Relaxed structures from a DFT study of C at the coincidence interface of Cu(111) with Al-terminated wurtzite AlN(0001)

They can include metastable forms and reference structures, such as a clean host or a free molecule. Learned potentials proposed many of the starting structures, and made any amorphous part.

A periodic cell (Al36CCu91N36), relaxed in r2SCAN with the first 31 atoms held:
164
Lattice="8.849 2.1896 0 -6.3207 6.5687 0 0 0 24.834" pbc="T T T"
Al -0.415 1.695 21.163
Al 2.532 2.424 21.188
Al 5.483 3.158 21.188
Al -2.521 3.887 21.188
Al 0.422 4.62 21.188
Al 3.372 5.347 21.188
Al -4.635 6.074 21.163
Al -1.684 6.802 21.188
Al 1.267 7.54 21.163
N 2.532 8.752 21.696
N -2.098 2.185 21.773
N 0.848 2.913 21.769
N 1.684 5.836 21.773
N 4.638 6.561 21.769
N -3.369 7.286 21.773
N -0.419 8.024 21.769
N 3.796 3.643 21.854
N -1.261 5.103 21.875
Cu 6.308 2.039 23.657
Cu -1.423 2.164 23.677
Cu 3.806 2.225 23.672
Cu 1.15 2.269 23.657
Cu 2.563 4.343 23.672
Cu 5.019 4.361 23.672
Cu 1.365 6.432 23.677
Cu 3.929 6.621 23.657
Cu -3.725 6.712 23.677
Cu 2.532 8.752 23.653
Cu -0.07 4.348 23.751
Cu -2.51 4.449 23.751
Cu -1.202 6.512 23.751
Cu -5.042 5.891 0.848
Cu -0.017 1.492 0.851
Cu 2.501 1.527 0.873
Cu 5.044 1.482 0.894
Cu 6.308 3.636 0.878
Cu -1.272 3.661 0.932
Cu 1.272 3.704 0.893
Cu 3.797 3.68 0.899
Cu -2.538 5.89 0.929
Cu 0.031 5.874 0.931
Cu 2.579 5.881 0.877
Cu 5.075 5.858 0.894
Cu 1.278 8.043 0.853
Cu 1.265 0.793 2.936
Cu 7.592 2.983 2.934
Cu 2.531 7.366 2.939
Cu -2.527 2.975 2.957
Cu 0.01 2.986 2.955
Cu 2.533 2.985 2.951
Cu 5.059 2.981 2.952
Cu -3.797 5.17 2.952
Cu -1.26 5.175 2.97
Cu 1.279 5.177 2.963
Cu 3.798 5.174 2.953
Cu -2.531 7.367 2.96
Cu 0.003 7.369 2.957
Cu 0.001 0.099 4.993
Cu -1.262 2.294 5
Cu 1.271 2.284 4.997
Cu 3.802 2.287 5.007
Cu 6.329 2.291 4.998
Cu -2.533 4.479 5.006
Cu 0.004 4.481 5.022
Cu 2.532 4.472 5.005
Cu 5.058 4.477 5.002
Cu -3.791 6.663 5.004
Cu -1.258 6.665 5.025
Cu 1.261 6.663 5.016
Cu 3.784 6.662 5.008
Cu -0.003 1.597 7.044
Cu 2.543 1.59 7.051
Cu 5.076 1.594 7.068
Cu -1.282 3.796 7.066
Cu 1.265 3.775 7.056
Cu 3.802 3.783 7.051
Cu 6.322 3.785 7.051
Cu -5.061 5.964 7.056
Cu -2.527 5.97 7.074
Cu -0.001 5.966 7.115
Cu 2.52 5.95 7.075
Cu 5.052 5.97 7.059
Cu 1.266 8.156 7.054
Cu 1.268 0.902 9.062
Cu -2.546 3.082 9.124
Cu -0.032 3.11 9.082
Cu 2.549 3.103 9.084
Cu 5.06 3.097 9.109
Cu 7.572 3.082 9.088
Cu -3.788 5.263 9.112
Cu 3.802 5.266 9.123
Cu 2.518 7.432 9.101
Cu -2.499 7.473 9.116
Cu 1.261 5.243 9.169
Cu -1.282 5.282 9.183
Cu 0.01 7.464 9.152
Cu -0.032 0.158 11.079
Cu 1.248 2.518 11.053
Cu -3.74 6.746 11.111
Cu -1.293 2.388 11.168
Cu 3.816 2.426 11.191
Cu 6.307 2.389 11.202
Cu 3.809 6.742 11.184
Cu 1.259 6.759 11.221
Cu -2.53 4.554 11.272
Cu -0.021 4.611 11.273
Cu 2.554 4.611 11.253
Cu 5.063 4.576 11.286
Cu -1.251 6.775 11.28
C 1.246 1.03 12.221
Al 0.868 2.752 13.603
Al 3.796 3.586 13.611
Al 6.735 4.322 13.622
Al -1.269 5.047 13.589
Al 1.702 5.765 13.586
Al 4.641 6.499 13.638
Al -3.477 7.247 13.642
Al -0.419 7.973 13.584
Al -6.241 6.573 13.666
N 0.431 4.527 14.191
N -1.713 6.762 14.199
N 1.288 7.496 14.201
N -0.466 1.663 14.328
N 2.56 2.397 14.313
N 5.481 3.102 14.252
N -2.524 3.835 14.259
N 3.375 5.283 14.26
N -4.621 5.959 14.362
Al 0.426 4.566 16.119
Al -1.691 6.772 16.125
Al 1.272 7.5 16.13
Al -0.431 1.667 16.197
Al 2.539 2.394 16.184
Al 5.481 3.122 16.158
Al -2.529 3.848 16.164
Al 3.376 5.303 16.163
Al -4.629 6.02 16.218
N -1.256 5.071 16.746
N 1.681 5.793 16.748
N -0.419 7.981 16.749
N 0.849 2.884 16.783
N 3.803 3.61 16.788
N 6.73 4.342 16.792
N 4.641 6.505 16.804
N -3.359 7.256 16.787
N 2.523 8.713 16.782
Al 0.848 2.899 18.676
Al 3.798 3.624 18.673
Al 6.74 4.357 18.68
Al -1.258 5.085 18.652
Al 1.683 5.81 18.658
Al 4.639 6.532 18.688
Al -3.36 7.272 18.678
Al -0.421 8.001 18.658
Al 2.526 8.73 18.676
N -0.419 1.685 19.266
N 2.538 2.411 19.291
N 5.477 3.137 19.291
N -2.516 3.877 19.294
N 0.417 4.602 19.288
N 3.366 5.32 19.293
N -4.628 6.055 19.265
N -1.676 6.781 19.288
N 1.26 7.511 19.263

A periodic cell (Al36CCu91N36), relaxed in r2SCAN with the first 31 atoms held:
164
Lattice="8.849 2.1896 0 -6.3207 6.5687 0 0 0 24.834" pbc="T T T"
Al -0.415 1.695 21.163
Al 2.532 2.424 21.188
Al 5.483 3.158 21.188
Al -2.521 3.887 21.188
Al 0.422 4.62 21.188
Al 3.372 5.347 21.188
Al -4.635 6.074 21.163
Al -1.684 6.802 21.188
Al 1.267 7.54 21.163
N 2.532 8.752 21.696
N -2.098 2.185 21.773
N 0.848 2.913 21.769
N 1.684 5.836 21.773
N 4.638 6.561 21.769
N -3.369 7.286 21.773
N -0.419 8.024 21.769
N 3.796 3.643 21.854
N -1.261 5.103 21.875
Cu 6.308 2.039 23.657
Cu -1.423 2.164 23.677
Cu 3.806 2.225 23.672
Cu 1.15 2.269 23.657
Cu 2.563 4.343 23.672
Cu 5.019 4.361 23.672
Cu 1.365 6.432 23.677
Cu 3.929 6.621 23.657
Cu -3.725 6.712 23.677
Cu 2.532 8.752 23.653
Cu -0.07 4.348 23.751
Cu -2.51 4.449 23.751
Cu -1.202 6.512 23.751
Cu -0.082 1.487 0.847
Cu -5.104 5.881 0.849
Cu 2.438 1.518 0.876
Cu 4.982 1.473 0.893
Cu 6.245 3.631 0.874
Cu -1.33 3.654 0.931
Cu 1.212 3.693 0.897
Cu 3.736 3.672 0.901
Cu -2.603 5.885 0.924
Cu -0.03 5.866 0.933
Cu 2.519 5.87 0.883
Cu 5.015 5.852 0.893
Cu 1.219 8.035 0.851
Cu 1.138 0.782 2.935
Cu 7.465 2.966 2.936
Cu -3.917 5.16 2.943
Cu 2.41 7.354 2.933
Cu -2.647 2.961 2.953
Cu -0.109 2.966 2.957
Cu 2.413 2.969 2.962
Cu 4.938 2.966 2.957
Cu -1.38 5.162 2.964
Cu 1.161 5.159 2.963
Cu 3.679 5.157 2.954
Cu -2.655 7.356 2.962
Cu -0.119 7.354 2.957
Cu -1.44 2.268 4.995
Cu 1.093 2.262 5.011
Cu 3.623 2.264 5.026
Cu 6.14 2.263 5.012
Cu 8.662 2.265 4.999
Cu -2.711 4.462 4.997
Cu -0.172 4.455 5.009
Cu 2.359 4.452 5.016
Cu 4.878 4.456 5.002
Cu -3.977 6.649 4.998
Cu -1.442 6.648 5.024
Cu 1.086 6.642 5
Cu 3.609 6.651 4.99
Cu -1.509 3.763 7.044
Cu 6.084 3.754 7.04
Cu 4.81 5.952 7.039
Cu -0.239 1.562 7.053
Cu 2.301 1.565 7.079
Cu 4.826 1.559 7.111
Cu 1.038 3.75 7.067
Cu 3.569 3.753 7.08
Cu -5.298 5.949 7.056
Cu -0.235 5.935 7.07
Cu 2.296 5.944 7.053
Cu -2.78 5.955 7.062
Cu 1.02 8.109 7.063
Cu 0.977 0.87 9.11
Cu 7.278 3.008 9.067
Cu -2.854 3.055 9.067
Cu -0.306 3.065 9.072
Cu 2.249 3.058 9.141
Cu 4.776 3.056 9.142
Cu -4.1 5.243 9.119
Cu -1.59 5.26 9.097
Cu 0.995 5.254 9.11
Cu 3.497 5.253 9.108
Cu 2.247 7.423 9.121
Cu 3.499 0.866 9.173
Cu -0.295 7.388 9.175
Cu -1.717 2.249 11.031
Cu 0.885 2.368 11.149
Cu -0.342 4.694 11.099
Cu 5.951 2.311 11.192
Cu 8.517 2.336 11.15
Cu -2.903 4.541 11.199
Cu 4.665 4.534 11.205
Cu 2.203 4.58 11.222
Cu -4.15 6.729 11.222
Cu 3.424 2.355 11.256
Cu 3.457 6.741 11.263
Cu -1.642 6.768 11.322
Cu 0.954 6.775 11.28
C -0.587 3.178 12.21
Al -1.916 2.184 13.619
Al 3.882 3.607 13.574
Al -4.111 4.324 13.608
Al -1.125 4.957 13.594
Al 1.786 5.774 13.63
Al -3.272 7.246 13.591
Al -0.313 7.957 13.592
Al 0.836 2.871 13.7
Al -6.217 6.492 13.658
N 2.599 2.388 14.213
N 5.595 3.126 14.186
N -1.581 6.721 14.2
N -2.455 3.844 14.29
N 0.548 4.596 14.342
N 3.473 5.302 14.257
N -4.527 6.024 14.259
N 1.358 7.472 14.267
N -0.321 1.571 14.374
Al 2.593 2.394 16.136
Al 5.553 3.128 16.116
Al -1.615 6.76 16.124
Al -0.355 1.64 16.227
Al -2.466 3.853 16.171
Al 0.497 4.589 16.203
Al 3.44 5.314 16.16
Al -4.565 6.038 16.168
Al 1.333 7.493 16.173
N 3.862 3.604 16.748
N -0.366 7.991 16.748
N -2.054 2.149 16.784
N 0.917 2.877 16.791
N -4.151 4.337 16.785
N -1.203 5.073 16.782
N 1.762 5.8 16.799
N -6.25 6.505 16.801
N -3.298 7.263 16.753
Al -2.077 2.166 18.677
Al 0.887 2.895 18.683
Al 3.832 3.622 18.652
Al -4.177 4.351 18.677
Al -1.229 5.087 18.671
Al 1.725 5.813 18.685
Al -6.282 6.535 18.686
Al -3.328 7.275 18.661
Al -0.392 8.006 18.658
N -0.389 1.683 19.265
N 2.575 2.411 19.288
N 5.504 3.141 19.287
N -2.49 3.875 19.294
N 0.449 4.6 19.293
N 3.408 5.317 19.291
N -4.59 6.058 19.269
N -1.649 6.786 19.288
N 1.287 7.515 19.269

A periodic cell (Al36CCu91N36), relaxed in r2SCAN with the first 31 atoms held:
164
Lattice="8.849 2.1896 0 -6.3207 6.5687 0 0 0 24.834" pbc="T T T"
Al -0.415 1.695 21.163
Al 2.532 2.424 21.188
Al 5.483 3.158 21.188
Al -2.521 3.887 21.188
Al 0.422 4.62 21.188
Al 3.372 5.347 21.188
Al -4.635 6.074 21.163
Al -1.684 6.802 21.188
Al 1.267 7.54 21.163
N 2.532 8.752 21.696
N -2.098 2.185 21.773
N 0.848 2.913 21.769
N 1.684 5.836 21.773
N 4.638 6.561 21.769
N -3.369 7.286 21.773
N -0.419 8.024 21.769
N 3.796 3.643 21.854
N -1.261 5.103 21.875
Cu 6.308 2.039 23.657
Cu -1.423 2.164 23.677
Cu 3.806 2.225 23.672
Cu 1.15 2.269 23.657
Cu 2.563 4.343 23.672
Cu 5.019 4.361 23.672
Cu 1.365 6.432 23.677
Cu 3.929 6.621 23.657
Cu -3.725 6.712 23.677
Cu 2.532 8.752 23.653
Cu -0.07 4.348 23.751
Cu -2.51 4.449 23.751
Cu -1.202 6.512 23.751
Cu 5.041 1.445 0.896
Cu -0.019 1.453 0.853
Cu 2.5 1.489 0.88
Cu -1.272 3.622 0.931
Cu 3.797 3.643 0.897
Cu 6.311 3.598 0.88
Cu 1.27 3.664 0.896
Cu 0.028 5.834 0.931
Cu 2.579 5.843 0.879
Cu 5.078 5.821 0.896
Cu -5.043 5.854 0.853
Cu -2.538 5.854 0.931
Cu 1.28 8.003 0.853
Cu 1.263 0.717 2.946
Cu 7.591 2.905 2.945
Cu 2.533 7.292 2.945
Cu -2.526 2.898 2.967
Cu 0.008 2.908 2.956
Cu 2.531 2.913 2.955
Cu 5.057 2.907 2.954
Cu -3.793 5.094 2.955
Cu -1.261 5.098 2.971
Cu 1.276 5.103 2.967
Cu 3.799 5.098 2.953
Cu -2.534 7.293 2.969
Cu 0.001 7.293 2.955
Cu -1.256 2.179 5.015
Cu 1.27 2.176 5.003
Cu 3.794 2.174 5.01
Cu 6.319 2.181 5.003
Cu -2.527 4.368 5.022
Cu 0 4.364 5.023
Cu 2.527 4.367 5.011
Cu 5.058 4.368 5.009
Cu -3.792 6.547 5.017
Cu -1.262 6.554 5.024
Cu 1.258 6.561 5.016
Cu 3.791 6.552 5.003
Cu 2.529 8.745 5.014
Cu 3.791 3.635 7.042
Cu 2.533 1.433 7.061
Cu 5.059 1.441 7.072
Cu 0.01 1.45 7.067
Cu -1.269 3.641 7.097
Cu 1.259 3.63 7.072
Cu 6.326 3.644 7.061
Cu -5.059 5.811 7.067
Cu -2.521 5.822 7.097
Cu -0.005 5.816 7.097
Cu 2.515 5.824 7.06
Cu 5.055 5.83 7.072
Cu 1.252 8.021 7.067
Cu 1.267 0.702 9.101
Cu -2.519 2.922 9.15
Cu -0.013 2.91 9.143
Cu 2.485 2.868 9.103
Cu 5.103 2.885 9.101
Cu 7.59 2.915 9.102
Cu -3.785 5.099 9.144
Cu 3.781 5.145 9.103
Cu -0.003 7.27 9.142
Cu 2.511 7.284 9.101
Cu -1.267 5.093 9.213
Cu 1.242 5.093 9.15
Cu -2.521 7.263 9.152
C 3.789 3.634 10.312
Cu 2.525 8.745 11.117
Cu 1.247 2.148 11.202
Cu -1.22 2.175 11.222
Cu 6.347 2.176 11.2
Cu -3.82 6.513 11.229
Cu 1.238 6.596 11.227
Cu 3.771 6.582 11.203
Cu -2.521 4.376 11.338
Cu -0.017 4.368 11.335
Cu -1.263 6.541 11.338
Cu 3.78 2.045 11.364
Cu 2.419 4.439 11.365
Cu 5.17 4.422 11.362
Al 2.975 0.744 13.599
Al 0.828 2.924 13.589
Al -4.192 4.383 13.589
Al 6.715 4.381 13.598
Al -1.261 5.102 13.62
Al 1.697 5.801 13.598
Al -0.42 7.999 13.588
Al 2.532 8.751 13.613
Al 3.795 3.642 13.684
N -0.436 1.699 14.238
N -4.621 6.089 14.24
N 1.273 7.518 14.238
N 2.515 2.433 14.264
N 5.483 3.138 14.263
N -2.525 3.891 14.273
N 0.419 4.613 14.273
N 3.389 5.356 14.264
N -1.678 6.801 14.274
Al -0.424 1.699 16.149
Al -4.627 6.079 16.15
Al 1.268 7.528 16.148
Al 2.524 2.425 16.166
Al 5.486 3.151 16.166
Al -2.526 3.889 16.165
Al 0.422 4.613 16.165
Al 3.376 5.352 16.166
Al -1.679 6.804 16.165
N 0.842 2.91 16.775
N 3.796 3.643 16.765
N -4.211 4.377 16.775
N 6.741 4.374 16.772
N -1.261 5.102 16.781
N 1.689 5.828 16.772
N -3.365 7.294 16.773
N -0.415 8.02 16.774
N 2.531 8.752 16.752
Al -2.105 2.186 18.672
Al 0.846 2.913 18.673
Al 3.796 3.643 18.664
Al -1.261 5.103 18.671
Al 1.686 5.83 18.672
Al 4.638 6.562 18.673
Al -3.365 7.291 18.672
Al -0.418 8.022 18.673
Al 2.531 8.752 18.659
N -0.42 1.699 19.262
N 2.538 2.429 19.285
N 5.476 3.16 19.285
N -2.523 3.891 19.29
N 0.419 4.616 19.289
N 3.374 5.339 19.285
N -4.629 6.076 19.262
N -1.68 6.801 19.29
N 1.266 7.533 19.262

A periodic cell (Al36CCu91N36), relaxed in r2SCAN with the first 31 atoms held:
164
Lattice="8.849 2.1896 0 -6.3207 6.5687 0 0 0 24.834" pbc="T T T"
Al -0.415 1.695 21.163
Al 2.532 2.424 21.188
Al 5.483 3.158 21.188
Al -2.521 3.887 21.188
Al 0.422 4.62 21.188
Al 3.372 5.347 21.188
Al -4.635 6.074 21.163
Al -1.684 6.802 21.188
Al 1.267 7.54 21.163
N 2.532 8.752 21.696
N -2.098 2.185 21.773
N 0.848 2.913 21.769
N 1.684 5.836 21.773
N 4.638 6.561 21.769
N -3.369 7.286 21.773
N -0.419 8.024 21.769
N 3.796 3.643 21.854
N -1.261 5.103 21.875
Cu 6.308 2.039 23.657
Cu -1.423 2.164 23.677
Cu 3.806 2.225 23.672
Cu 1.15 2.269 23.657
Cu 2.563 4.343 23.672
Cu 5.019 4.361 23.672
Cu 1.365 6.432 23.677
Cu 3.929 6.621 23.657
Cu -3.725 6.712 23.677
Cu 2.532 8.752 23.653
Cu -0.07 4.348 23.751
Cu -2.51 4.449 23.751
Cu -1.202 6.512 23.751
Cu -0.007 1.434 0.852
Cu 5.054 1.425 0.899
Cu 2.512 1.471 0.877
Cu -1.261 3.6 0.93
Cu 1.281 3.644 0.897
Cu 3.808 3.623 0.9
Cu 6.32 3.578 0.876
Cu -5.032 5.832 0.853
Cu -2.528 5.833 0.933
Cu 0.039 5.814 0.932
Cu 2.589 5.822 0.878
Cu 5.088 5.801 0.894
Cu 1.289 7.981 0.851
Cu 1.286 0.681 2.938
Cu 7.612 2.867 2.935
Cu 2.553 7.249 2.943
Cu -2.507 2.857 2.961
Cu 0.028 2.868 2.961
Cu 2.553 2.872 2.954
Cu 5.081 2.868 2.96
Cu -3.773 5.053 2.959
Cu -1.24 5.056 2.97
Cu 1.297 5.062 2.968
Cu 3.82 5.058 2.953
Cu -2.511 7.255 2.963
Cu 0.025 7.254 2.962
Cu -1.233 2.12 5.01
Cu 1.299 2.12 5.005
Cu 3.831 2.12 5.009
Cu 6.361 2.124 5.01
Cu -2.497 4.303 5.018
Cu 0.029 4.311 5.032
Cu 2.561 4.302 5.01
Cu 5.086 4.311 5.017
Cu -3.76 6.491 5.004
Cu -1.234 6.497 5.016
Cu 1.293 6.496 5.024
Cu 3.818 6.487 5.011
Cu 2.562 8.689 4.992
Cu 2.576 1.366 7.038
Cu -5.016 5.733 7.049
Cu 0.038 1.37 7.054
Cu 5.114 1.374 7.062
Cu -1.232 3.558 7.097
Cu 1.3 3.558 7.079
Cu 3.832 3.56 7.068
Cu 6.356 3.57 7.074
Cu -2.481 5.736 7.076
Cu 0.029 5.749 7.103
Cu 2.558 5.73 7.071
Cu 5.095 5.748 7.085
Cu 1.313 7.941 7.062
Cu 1.276 0.585 9.075
Cu 0.028 2.822 9.132
Cu 5.119 2.83 9.124
Cu 7.617 2.824 9.104
Cu 2.588 2.853 9.119
Cu -3.738 4.972 9.146
Cu 3.838 5 9.135
Cu -2.399 7.152 9.1
Cu 0.063 7.196 9.133
Cu 2.569 7.169 9.094
Cu -2.492 2.815 9.177
Cu -1.206 4.981 9.199
Cu 1.304 4.993 9.152
C 2.605 1.29 10.294
Cu 2.557 8.63 11.132
Cu -1.22 2.079 11.235
Cu 6.41 2.097 11.197
Cu 3.8 6.42 11.203
Cu 1.309 6.47 11.181
Cu 1.215 2.148 11.26
Cu 0.035 4.295 11.341
Cu 2.56 4.288 11.281
Cu 5.118 4.282 11.289
Cu -3.761 6.29 11.349
Cu -1.186 6.458 11.309
Cu 3.953 2.129 11.358
Cu -2.478 4.232 11.353
Al 5.873 1.475 13.596
Al 8.82 2.216 13.618
Al 0.811 2.941 13.604
Al 3.794 3.67 13.578
Al -4.209 4.426 13.593
Al 6.708 4.404 13.611
Al -1.272 5.13 13.599
Al 1.686 5.837 13.596
Al 2.955 0.75 13.692
N 2.513 2.46 14.248
N 3.377 5.379 14.241
N 1.246 7.547 14.239
N -0.451 1.726 14.263
N 5.467 3.177 14.269
N -2.539 3.921 14.261
N 0.41 4.64 14.258
N -4.658 6.114 14.27
N -1.686 6.824 14.282
Al 3.368 5.366 16.146
Al -0.436 1.717 16.163
Al 2.521 2.451 16.157
Al 5.472 3.176 16.161
Al -2.536 3.907 16.16
Al 0.414 4.632 16.157
Al -4.647 6.095 16.174
Al -1.683 6.822 16.177
Al 1.254 7.549 16.15
N 2.946 0.746 16.768
N 5.895 1.474 16.777
N -2.119 2.206 16.777
N 8.835 2.2 16.765
N 0.837 2.93 16.771
N 3.785 3.664 16.768
N -4.221 4.389 16.773
N -1.268 5.117 16.777
N 1.682 5.846 16.764
Al 2.951 0.734 18.672
Al 5.897 1.466 18.675
Al -2.111 2.197 18.674
Al 8.844 2.192 18.667
Al 0.843 2.924 18.672
Al 3.79 3.654 18.663
Al -1.265 5.111 18.67
Al 1.683 5.84 18.667
Al 4.633 6.569 18.673
N -0.424 1.71 19.262
N 2.533 2.439 19.286
N 5.47 3.17 19.287
N -2.527 3.901 19.291
N 0.416 4.625 19.288
N 3.368 5.349 19.286
N -4.633 6.084 19.26
N -1.685 6.81 19.287
N 1.26 7.54 19.263

A periodic cell (Al36CCu91N36), relaxed in r2SCAN with the first 31 atoms held:
164
Lattice="8.849 2.1896 0 -6.3207 6.5687 0 0 0 24.834" pbc="T T T"
Al -0.415 1.695 21.163
Al 2.532 2.424 21.188
Al 5.483 3.158 21.188
Al -2.521 3.887 21.188
Al 0.422 4.62 21.188
Al 3.372 5.347 21.188
Al -4.635 6.074 21.163
Al -1.684 6.802 21.188
Al 1.267 7.54 21.163
N 2.532 8.752 21.696
N -2.098 2.185 21.773
N 0.848 2.913 21.769
N 1.684 5.836 21.773
N 4.638 6.561 21.769
N -3.369 7.286 21.773
N -0.419 8.024 21.769
N 3.796 3.643 21.854
N -1.261 5.103 21.875
Cu 6.308 2.039 23.657
Cu -1.423 2.164 23.677
Cu 3.806 2.225 23.672
Cu 1.15 2.269 23.657
Cu 2.563 4.343 23.672
Cu 5.019 4.361 23.672
Cu 1.365 6.432 23.677
Cu 3.929 6.621 23.657
Cu -3.725 6.712 23.677
Cu 2.532 8.752 23.653
Cu -0.07 4.348 23.751
Cu -2.51 4.449 23.751
Cu -1.202 6.512 23.751
Cu 5.066 1.445 0.894
Cu 0.006 1.453 0.851
Cu 2.526 1.49 0.879
Cu -1.248 3.619 0.932
Cu 3.821 3.644 0.902
Cu 6.335 3.597 0.88
Cu 1.293 3.663 0.894
Cu 0.052 5.833 0.931
Cu 2.603 5.841 0.877
Cu 5.1 5.821 0.898
Cu -5.018 5.851 0.852
Cu -2.514 5.852 0.935
Cu 1.305 8.001 0.853
Cu 1.313 0.719 2.937
Cu 7.639 2.904 2.941
Cu 2.583 7.288 2.944
Cu -2.48 2.896 2.963
Cu 0.055 2.903 2.956
Cu 2.577 2.912 2.961
Cu 5.106 2.906 2.954
Cu -3.746 5.091 2.964
Cu -1.215 5.095 2.976
Cu 1.324 5.098 2.961
Cu 3.844 5.097 2.962
Cu -2.483 7.295 2.964
Cu 0.05 7.292 2.954
Cu -1.19 2.177 5.011
Cu 1.339 2.171 5.009
Cu 3.866 2.18 5.011
Cu 6.398 2.18 5.002
Cu -2.459 4.355 5.031
Cu 0.072 4.359 5.022
Cu 2.597 4.366 5.024
Cu 5.127 4.363 5.013
Cu -1.192 6.55 5.018
Cu -6.241 6.554 4.999
Cu -3.717 6.553 5.005
Cu 1.332 6.553 5.004
Cu 3.861 6.55 5.023
Cu 5.154 1.446 7.045
Cu 1.368 8.016 7.046
Cu 0.093 1.449 7.065
Cu 2.627 1.442 7.06
Cu -1.173 3.631 7.1
Cu 1.353 3.625 7.085
Cu 3.88 3.637 7.072
Cu 6.411 3.645 7.066
Cu -4.952 5.822 7.063
Cu -2.432 5.81 7.083
Cu 0.093 5.808 7.079
Cu 2.607 5.821 7.078
Cu 5.141 5.812 7.09
Cu 1.375 0.72 9.101
Cu 2.627 2.91 9.128
Cu 7.712 2.926 9.102
Cu 5.169 2.964 9.118
Cu -3.681 5.079 9.137
Cu 3.888 5.088 9.137
Cu -2.451 7.258 9.114
Cu 0.174 7.251 9.09
Cu 2.653 7.279 9.096
Cu -2.421 2.917 9.169
Cu 0.113 2.908 9.167
Cu -1.15 5.066 9.186
Cu 1.381 5.068 9.158
C 5.215 1.437 10.309
Cu -6.164 6.561 11.129
Cu -1.11 2.203 11.249
Cu 1.374 2.168 11.225
Cu -3.697 6.535 11.207
Cu 1.401 6.562 11.205
Cu 3.892 6.56 11.173
Cu 3.818 2.247 11.333
Cu 6.581 2.268 11.326
Cu -2.445 4.332 11.331
Cu 0.131 4.354 11.349
Cu 2.615 4.392 11.293
Cu 5.155 4.399 11.293
Cu -1.16 6.431 11.37
Al 2.909 0.747 13.604
Al 8.799 2.181 13.614
Al 0.796 2.912 13.612
Al 3.754 3.636 13.59
Al 6.694 4.367 13.583
Al -1.288 5.107 13.605
Al 1.663 5.805 13.598
Al 4.618 6.566 13.597
Al -0.433 8.015 13.69
N -2.552 3.887 14.25
N 3.352 5.344 14.248
N -4.67 6.08 14.242
N -0.467 1.694 14.257
N 2.482 2.434 14.274
N 5.441 3.154 14.265
N 0.389 4.612 14.267
N -1.723 6.813 14.259
N 1.248 7.51 14.275
Al -0.446 1.698 16.16
Al 2.503 2.427 16.165
Al 5.455 3.161 16.166
Al -2.549 3.886 16.152
Al 0.401 4.611 16.163
Al 3.352 5.343 16.151
Al -4.656 6.076 16.152
Al -1.709 6.805 16.165
Al 1.251 7.525 16.176
N 0.82 2.912 16.779
N 3.771 3.643 16.773
N 6.718 4.376 16.773
N -1.285 5.103 16.77
N 1.67 5.821 16.777
N 4.616 6.56 16.765
N -3.391 7.292 16.772
N -0.441 8.022 16.769
N 2.51 8.752 16.766
Al 0.834 2.914 18.675
Al 3.782 3.643 18.667
Al 6.731 4.377 18.672
Al -1.274 5.102 18.666
Al 1.676 5.827 18.674
Al 4.626 6.559 18.668
Al -3.378 7.291 18.671
Al -0.433 8.023 18.672
Al 2.521 8.752 18.668
N -0.432 1.7 19.264
N 2.526 2.428 19.287
N 5.464 3.16 19.286
N -2.534 3.892 19.288
N 0.406 4.616 19.29
N 3.363 5.34 19.288
N -4.639 6.073 19.262
N -1.691 6.801 19.287
N 1.253 7.532 19.26
